Relaxed crystal structures

Rb2CuF4 (I4/mmm), relaxed in r2SCAN:
{"group": "I4/mmm", "cell": {"a": 4.216, "c": 13.233}, "sites": [["Rb", "4e", 0, 0, 0.3575], ["Cu", "2a", 0, 0, 0], ["F", "4c", 0, 0.5, 0], ["F", "4e", 0, 0, 0.1436]]}

Rb3CuCl5 (C2/c), relaxed in r2SCAN:
{"group": "C2/c", "cell": {"a": 15.813, "b": 8.859, "c": 7.807, "beta": 91.25}, "sites": [["Cu", "4a", 0, 0, 0], ["Rb", "4e", 0, 0.5613, 0.25], ["Rb", "8f", 0.2127, 0.1971, 0.2637], ["Cl", "4e", 0, 0.1593, 0.25], ["Cl", "8f", 0.1044, 0.8723, 0.1214], ["Cl", "8f", 0.337, 0.0302, -0.0032]]}

RbCuBr3 (Pbcn), relaxed in r2SCAN:
{"group": "Pbcn", "cell": {"a": 7.401, "b": 12.473, "c": 6.603}, "sites": [["Cu", "4a", 0, 0, 0], ["Rb", "4c", 0, 0.6612, 0.25], ["Br", "4c", 0, 0.1491, 0.25], ["Br", "8d", 0.2461, 0.9128, 0.1847]]}

Rb2CuBr6 (C2/c), relaxed in r2SCAN:
{"group": "C2/c", "cell": {"a": 15.628, "b": 13.553, "c": 6.458, "beta": 92.59}, "sites": [["Cu", "4a", 0, 0, 0], ["Rb", "8f", 0.2331, 0.1259, 0.2472], ["Br", "4e", 0, 0.1318, 0.25], ["Br", "8f", 0.1172, 0.9107, 0.2071], ["Br", "4e", 0, 0.3916, 0.25], ["Br", "8f", 0.1645, 0.3858, 0.2446]]}

Rb2CuCl6 (C2/c), relaxed in r2SCAN:
{"group": "C2/c", "cell": {"a": 14.463, "b": 12.834, "c": 6.222, "beta": 92.16}, "sites": [["Cu", "4a", 0, 0, 0], ["Rb", "8f", 0.2418, 0.1278, 0.2514], ["Cl", "4e", 0, 0.1295, 0.25], ["Cl", "8f", 0.1181, 0.9137, 0.1954], ["Cl", "4e", 0, 0.39, 0.25], ["Cl", "8f", 0.1592, 0.3857, 0.2415]]}
